Relaxed structures from a DFT study of gaseous Y(iPr-fmd); name: (N,N'-diisopropylformamidinato)yttrium

They can include metastable forms and fragments. An ion may have rearranged or come apart. Learned potentials proposed many of the starting structures.

The neutral form of Y(iPr-fmd) (7 C, 15 H, 2 N and 1 Y atoms, singlet), relaxed in ωB97X-D3(BJ):
25
pbc="F F F"
Y 1.599 -0.752 -1.564
C -2.448 -1.657 -1.748
C -1.957 -0.245 -1.426
C -2.128 0.695 -2.62
N -0.56 -0.282 -1.016
C -0.201 0.102 0.194
N 1.081 0.044 0.505
C 1.549 0.451 1.823
C 2.528 1.619 1.693
C 2.184 -0.738 2.545
H -1.857 -2.086 -2.574
H -3.507 -1.648 -2.051
H -2.339 -2.319 -0.874
H -2.558 0.15 -0.583
H -1.79 1.713 -2.37
H -3.182 0.743 -2.938
H -1.528 0.34 -3.474
H -0.952 0.464 0.927
H 0.676 0.793 2.413
H 2.054 2.475 1.189
H 2.885 1.947 2.682
H 3.404 1.317 1.094
H 2.535 -0.449 3.548
H 3.048 -1.113 1.973
H 1.463 -1.563 2.65

The cation of Y(iPr-fmd) (7 C, 15 H, 2 N and 1 Y atoms, charge +1, doublet), relaxed in ωB97X-D3(BJ):
25
pbc="F F F"
Y 1.52 0.246 -1.696
C -2.303 -1.687 -1.506
C -1.967 -0.197 -1.461
C -2.227 0.496 -2.794
N -0.557 -0.009 -1.093
C -0.197 0.193 0.171
N 1.096 0.347 0.436
C 1.569 0.562 1.811
C 2.755 1.52 1.78
C 1.921 -0.776 2.46
H -1.691 -2.198 -2.267
H -3.362 -1.836 -1.764
H -2.116 -2.167 -0.534
H -2.587 0.286 -0.683
H -1.994 1.571 -2.738
H -3.281 0.39 -3.09
H -1.615 0.04 -3.593
H -0.953 0.252 0.974
H 0.748 1.032 2.381
H 2.479 2.484 1.323
H 3.123 1.718 2.797
H 3.592 1.081 1.208
H 2.259 -0.624 3.496
H 2.733 -1.274 1.905
H 1.052 -1.451 2.479
